Relaxed point defects in SiSr15O16 (R3m)

Each is one defect in a periodic cell, named by the atoms that it adds and removes. Nearby atoms may have rearranged, and its site needn't be the most stable one. Unless it was free, the lattice is the bulk crystal's, which may come from another functional.

One Sr vacancy (O32Si2Sr29), relaxed in r2SCAN:
63
Lattice="7.2559 -4.1892 6.0188 -7.2559 -4.1892 6.0188 0 0 -18.0564" pbc="T T T"
Sr -3.526 -2.043 -15.063
Sr 0.103 -2.142 -14.96
O -5.179 -2.99 -13.718
O 0.009 -0.006 -13.522
O 6.204 -3.583 -12.856
Sr -3.662 -4.145 -12.09
Sr 3.566 -4.12 -12.08
Sr 1.796 -1.038 -11.997
Sr -1.709 -1.027 -11.864
Si 6.9 -3.985 -11.403
O 0.005 -2.402 -10.753
O -1.696 -5.184 -10.588
O 5.726 -4.904 -10.61
O 1.896 -5.22 -10.533
O -3.636 -2.122 -10.505
O 3.599 -2.079 -10.506
Sr -1.783 -3.263 -9.115
Sr 1.674 -3.085 -9.107
Sr 0.068 -6.318 -8.922
Sr -5.35 -3.209 -8.941
Sr 5.33 -3.078 -8.822
O 1.36 -0.786 -7.558
O -0.028 -4.224 -7.465
O -3.566 -4.074 -7.475
O 3.535 -4.136 -7.55
Sr 1.864 -5.286 -6.086
Sr -1.906 -5.22 -6.061
Sr 3.514 -2.03 -6.038
Sr -0.017 -2.137 -5.884
O 5.147 -2.972 -4.75
O -5.174 -2.994 -4.734
O -0.147 -6.698 -4.591
O -1.789 -3.223 -4.514
O 1.798 -3.195 -4.529
Sr -3.748 -4.097 -3.088
Sr 3.7 -4.136 -3.067
Sr 0.005 -4.304 -3.025
Sr -1.752 -1.091 -2.903
Sr 1.764 -1.02 -2.854
Si 7.194 -4.154 -2.291
O -0.001 -2.4 -1.68
O 1.85 -5.265 -1.592
O -1.907 -5.184 -1.531
O 5.843 -4.968 -1.484
O 3.617 -2.089 -1.449
Sr 3.707 -6.225 -0.072
Sr -1.747 -3.162 -0.068
Sr 1.758 -3.136 -0.052
Sr 0.034 -6.386 0.174
Sr 5.338 -3.083 0.258
O 1.062 -0.615 0.881
O 3.64 -4.319 1.45
O -3.591 -4.15 1.489
O 0.019 -4.17 1.533
O 7.251 -4.187 1.662
Sr 1.933 -5.204 2.923
Sr -1.825 -5.327 2.952
O -1.772 -3.16 4.427
O -0.033 -6.767 4.534
O 3.643 -6.244 4.572
O 1.744 -3.254 4.563
Sr -0.012 -4.289 5.947
Sr 1.842 -7.297 6.154
